Relaxed structures from a DFT study of Ta (Im-3m); in tension along [110]

They can include metastable forms, forms that only their symmetry keeps from distorting, and reference structures, such as a clean host or a free molecule. Many lattices were held, and may come from another functional.

The crystal (Ta), relaxed in r2SCAN with its tensile strain held at 1% and its other strains free:
{"group": "Fmmm", "cell": {"a": 3.288, "b": 4.66, "c": 4.718}, "sites": [["Ta", "4a", 0, 0, 0]]}

The crystal (Ta), relaxed in r2SCAN with its tensile strain held at 2.5% and its other strains free:
{"group": "Fmmm", "cell": {"a": 3.265, "b": 4.646, "c": 4.788}, "sites": [["Ta", "4a", 0, 0, 0]]}

The crystal (Ta), relaxed in r2SCAN with its tensile strain held at 5% and its other strains free:
{"group": "Fmmm", "cell": {"a": 3.228, "b": 4.627, "c": 4.905}, "sites": [["Ta", "4a", 0, 0, 0]]}

The crystal (Ta), relaxed in r2SCAN with its tensile strain held at 7.5% and its other strains free:
{"group": "Fmmm", "cell": {"a": 3.173, "b": 4.631, "c": 5.021}, "sites": [["Ta", "4a", 0, 0, 0]]}

The crystal (Ta), relaxed in r2SCAN with its tensile strain held at 10% and its other strains free:
{"group": "Fmmm", "cell": {"a": 3.108, "b": 4.663, "c": 5.138}, "sites": [["Ta", "4a", 0, 0, 0]]}

The crystal (Ta), relaxed in r2SCAN with its tensile strain held at 12.5% and its other strains free:
{"group": "Fmmm", "cell": {"a": 3.075, "b": 4.668, "c": 5.255}, "sites": [["Ta", "4a", 0, 0, 0]]}

The crystal (Ta), relaxed in r2SCAN with its tensile strain held at 15% and its other strains free:
{"group": "Fmmm", "cell": {"a": 3.067, "b": 4.641, "c": 5.372}, "sites": [["Ta", "4a", 0, 0, 0]]}

The crystal (Ta), relaxed in r2SCAN with its tensile strain held at 17.5% and its other strains free:
{"group": "Fmmm", "cell": {"a": 3.062, "b": 4.611, "c": 5.488}, "sites": [["Ta", "4a", 0, 0, 0]]}

The crystal (Ta), relaxed in r2SCAN with its tensile strain held at 20% and its other strains free:
{"group": "Fmmm", "cell": {"a": 3.082, "b": 4.54, "c": 5.605}, "sites": [["Ta", "4a", 0, 0, 0]]}

The crystal (Ta), relaxed in r2SCAN with its tensile strain held at 22.5% and its other strains free:
{"group": "Fmmm", "cell": {"a": 3.07, "b": 4.53, "c": 5.722}, "sites": [["Ta", "4a", 0, 0, 0]]}

The crystal (Ta), relaxed in r2SCAN with its tensile strain held at 25% and its other strains free:
{"group": "Fmmm", "cell": {"a": 3.061, "b": 4.519, "c": 5.839}, "sites": [["Ta", "4a", 0, 0, 0]]}

The crystal (Ta), relaxed in r2SCAN with its tensile strain held at 27.5% and its other strains free:
{"group": "Fmmm", "cell": {"a": 3.055, "b": 4.502, "c": 5.956}, "sites": [["Ta", "4a", 0, 0, 0]]}

The crystal (Ta), relaxed in r2SCAN with its tensile strain held at 30% and its other strains free:
{"group": "Fmmm", "cell": {"a": 3.051, "b": 4.486, "c": 6.072}, "sites": [["Ta", "4a", 0, 0, 0]]}

The crystal (Ta), relaxed in r2SCAN with its tensile strain held at 32.5% and its other strains free:
{"group": "Fmmm", "cell": {"a": 3.043, "b": 4.483, "c": 6.189}, "sites": [["Ta", "4a", 0, 0, 0]]}

The crystal (Ta), relaxed in r2SCAN with its tensile strain held at 37.5% and its other strains free:
{"group": "Fmmm", "cell": {"a": 3.028, "b": 4.471, "c": 6.423}, "sites": [["Ta", "4a", 0, 0, 0]]}

The crystal (Ta), relaxed in r2SCAN with its tensile strain held at 40% and its other strains free:
{"group": "Fmmm", "cell": {"a": 3.025, "b": 4.457, "c": 6.539}, "sites": [["Ta", "4a", 0, 0, 0]]}

The crystal (Ta), relaxed in r2SCAN with its tensile strain held at 35% and its other strains free:
{"group": "Fmmm", "cell": {"a": 3.036, "b": 4.475, "c": 6.306}, "sites": [["Ta", "4a", 0, 0, 0]]}

The crystal (Ta), relaxed in PBEsol with its tensile strain held at 1% and its other strains free:
{"group": "Fmmm", "cell": {"a": 3.266, "b": 4.628, "c": 4.685}, "sites": [["Ta", "4a", 0, 0, 0]]}

The crystal (Ta), relaxed in PBEsol with its tensile strain held at 2.5% and its other strains free:
{"group": "Fmmm", "cell": {"a": 3.244, "b": 4.613, "c": 4.755}, "sites": [["Ta", "4a", 0, 0, 0]]}

The crystal (Ta), relaxed in PBEsol with its tensile strain held at 5% and its other strains free:
{"group": "Fmmm", "cell": {"a": 3.213, "b": 4.587, "c": 4.871}, "sites": [["Ta", "4a", 0, 0, 0]]}

The crystal (Ta), relaxed in PBEsol with its tensile strain held at 7.5% and its other strains free:
{"group": "Fmmm", "cell": {"a": 3.167, "b": 4.577, "c": 4.987}, "sites": [["Ta", "4a", 0, 0, 0]]}

The crystal (Ta), relaxed in PBEsol with its tensile strain held at 10% and its other strains free:
{"group": "Fmmm", "cell": {"a": 3.121, "b": 4.582, "c": 5.103}, "sites": [["Ta", "4a", 0, 0, 0]]}

The crystal (Ta), relaxed in PBEsol with its tensile strain held at 12.5% and its other strains free:
{"group": "Fmmm", "cell": {"a": 3.092, "b": 4.579, "c": 5.219}, "sites": [["Ta", "4a", 0, 0, 0]]}

The crystal (Ta), relaxed in PBEsol with its tensile strain held at 15% and its other strains free:
{"group": "Fmmm", "cell": {"a": 3.069, "b": 4.569, "c": 5.335}, "sites": [["Ta", "4a", 0, 0, 0]]}

The crystal (Ta), relaxed in PBEsol with its tensile strain held at 17.5% and its other strains free:
{"group": "Fmmm", "cell": {"a": 3.062, "b": 4.543, "c": 5.451}, "sites": [["Ta", "4a", 0, 0, 0]]}

The crystal (Ta), relaxed in PBEsol with its tensile strain held at 20% and its other strains free:
{"group": "Fmmm", "cell": {"a": 3.054, "b": 4.521, "c": 5.567}, "sites": [["Ta", "4a", 0, 0, 0]]}

The crystal (Ta), relaxed in PBEsol with its tensile strain held at 22.5% and its other strains free:
{"group": "Fmmm", "cell": {"a": 3.052, "b": 4.497, "c": 5.683}, "sites": [["Ta", "4a", 0, 0, 0]]}

The crystal (Ta), relaxed in PBEsol with its tensile strain held at 25% and its other strains free:
{"group": "Fmmm", "cell": {"a": 3.039, "b": 4.49, "c": 5.799}, "sites": [["Ta", "4a", 0, 0, 0]]}

The crystal (Ta), relaxed in PBEsol with its tensile strain held at 27.5% and its other strains free:
{"group": "Fmmm", "cell": {"a": 3.031, "b": 4.483, "c": 5.915}, "sites": [["Ta", "4a", 0, 0, 0]]}

The crystal (Ta), relaxed in PBEsol with its tensile strain held at 30% and its other strains free:
{"group": "Fmmm", "cell": {"a": 3.024, "b": 4.472, "c": 6.031}, "sites": [["Ta", "4a", 0, 0, 0]]}

The crystal (Ta), relaxed in PBEsol with its tensile strain held at 32.5% and its other strains free:
{"group": "Fmmm", "cell": {"a": 3.015, "b": 4.469, "c": 6.147}, "sites": [["Ta", "4a", 0, 0, 0]]}

The crystal (Ta), relaxed in PBEsol with its tensile strain held at 37.5% and its other strains free:
{"group": "Fmmm", "cell": {"a": 3.007, "b": 4.448, "c": 6.379}, "sites": [["Ta", "4a", 0, 0, 0]]}

The crystal (Ta), relaxed in PBEsol with its tensile strain held at 40% and its other strains free:
{"group": "Fmmm", "cell": {"a": 2.998, "b": 4.444, "c": 6.495}, "sites": [["Ta", "4a", 0, 0, 0]]}

The crystal (Ta), relaxed in PBEsol with its tensile strain held at 35% and its other strains free:
{"group": "Fmmm", "cell": {"a": 3.009, "b": 4.461, "c": 6.263}, "sites": [["Ta", "4a", 0, 0, 0]]}

The crystal (Ta), relaxed in RPBE with its tensile strain held at 1% and its other strains free:
{"group": "Fmmm", "cell": {"a": 3.321, "b": 4.711, "c": 4.767}, "sites": [["Ta", "4a", 0, 0, 0]]}

The crystal (Ta), relaxed in RPBE with its tensile strain held at 2.5% and its other strains free:
{"group": "Fmmm", "cell": {"a": 3.297, "b": 4.699, "c": 4.838}, "sites": [["Ta", "4a", 0, 0, 0]]}

The crystal (Ta), relaxed in RPBE with its tensile strain held at 5% and its other strains free:
{"group": "Fmmm", "cell": {"a": 3.258, "b": 4.683, "c": 4.956}, "sites": [["Ta", "4a", 0, 0, 0]]}

The crystal (Ta), relaxed in RPBE with its tensile strain held at 7.5% and its other strains free:
{"group": "Fmmm", "cell": {"a": 3.201, "b": 4.691, "c": 5.074}, "sites": [["Ta", "4a", 0, 0, 0]]}

The crystal (Ta), relaxed in RPBE with its tensile strain held at 10% and its other strains free:
{"group": "Fmmm", "cell": {"a": 3.14, "b": 4.716, "c": 5.192}, "sites": [["Ta", "4a", 0, 0, 0]]}

The crystal (Ta), relaxed in RPBE with its tensile strain held at 12.5% and its other strains free:
{"group": "Fmmm", "cell": {"a": 3.105, "b": 4.724, "c": 5.31}, "sites": [["Ta", "4a", 0, 0, 0]]}

The crystal (Ta), relaxed in RPBE with its tensile strain held at 15% and its other strains free:
{"group": "Fmmm", "cell": {"a": 3.091, "b": 4.708, "c": 5.428}, "sites": [["Ta", "4a", 0, 0, 0]]}

The crystal (Ta), relaxed in RPBE with its tensile strain held at 17.5% and its other strains free:
{"group": "Fmmm", "cell": {"a": 3.076, "b": 4.692, "c": 5.546}, "sites": [["Ta", "4a", 0, 0, 0]]}

The crystal (Ta), relaxed in RPBE with its tensile strain held at 20% and its other strains free:
{"group": "Fmmm", "cell": {"a": 3.072, "b": 4.666, "c": 5.664}, "sites": [["Ta", "4a", 0, 0, 0]]}

The crystal (Ta), relaxed in RPBE with its tensile strain held at 22.5% and its other strains free:
{"group": "Fmmm", "cell": {"a": 3.082, "b": 4.618, "c": 5.782}, "sites": [["Ta", "4a", 0, 0, 0]]}

The crystal (Ta), relaxed in RPBE with its tensile strain held at 25% and its other strains free:
{"group": "Fmmm", "cell": {"a": 3.078, "b": 4.598, "c": 5.9}, "sites": [["Ta", "4a", 0, 0, 0]]}

The crystal (Ta), relaxed in RPBE with its tensile strain held at 27.5% and its other strains free:
{"group": "Fmmm", "cell": {"a": 3.07, "b": 4.587, "c": 6.018}, "sites": [["Ta", "4a", 0, 0, 0]]}

The crystal (Ta), relaxed in RPBE with its tensile strain held at 30% and its other strains free:
{"group": "Fmmm", "cell": {"a": 3.065, "b": 4.572, "c": 6.136}, "sites": [["Ta", "4a", 0, 0, 0]]}

The crystal (Ta), relaxed in RPBE with its tensile strain held at 32.5% and its other strains free:
{"group": "Fmmm", "cell": {"a": 3.061, "b": 4.563, "c": 6.254}, "sites": [["Ta", "4a", 0, 0, 0]]}

The crystal (Ta), relaxed in RPBE with its tensile strain held at 37.5% and its other strains free:
{"group": "Fmmm", "cell": {"a": 3.048, "b": 4.55, "c": 6.49}, "sites": [["Ta", "4a", 0, 0, 0]]}

The crystal (Ta), relaxed in RPBE with its tensile strain held at 40% and its other strains free:
{"group": "Fmmm", "cell": {"a": 3.042, "b": 4.542, "c": 6.608}, "sites": [["Ta", "4a", 0, 0, 0]]}

The crystal (Ta), relaxed in RPBE with its tensile strain held at 35% and its other strains free:
{"group": "Fmmm", "cell": {"a": 3.054, "b": 4.557, "c": 6.372}, "sites": [["Ta", "4a", 0, 0, 0]]}
